Relaxed crystal structures

CsRbK2O2 (Pmn21), relaxed in r2SCAN:
{"group": "Pmn2_1", "cell": {"a": 4.527, "b": 7.526, "c": 7.991}, "sites": [["O", "2a", 0, 0.0292, 0.103], ["O", "2a", 0, 0.5334, 0.3873], ["K", "2a", 0, 0.8882, 0.4161], ["K", "2a", 0, 0.3897, 0.0742], ["Cs", "2a", 0, 0.7931, 0.8322], ["Rb", "2a", 0, 0.3031, 0.6704]]}

Rb5K3O4 (Pm), relaxed in r2SCAN:
{"group": "Pm", "cell": {"a": 7.157, "b": 4.461, "c": 8.232, "beta": 88.84}, "sites": [["O", "1a", 0.2643, 0, 0.1032], ["O", "1a", 0.7545, 0, 0.4116], ["O", "1b", 0.7406, 0.5, 0.9125], ["O", "1b", 0.2429, 0.5, 0.625], ["Rb", "1a", 0.1476, 0, 0.4297], ["K", "1a", 0.6409, 0, 0.0885], ["K", "1b", 0.8606, 0.5, 0.5989], ["K", "1b", 0.3636, 0.5, 0.9369], ["Rb", "1a", 0.0329, 0, 0.8409], ["Rb", "1a", 0.5218, 0, 0.6877], ["Rb", "1b", 0.9774, 0.5, 0.1716], ["Rb", "1b", 0.4946, 0.5, 0.3516]]}
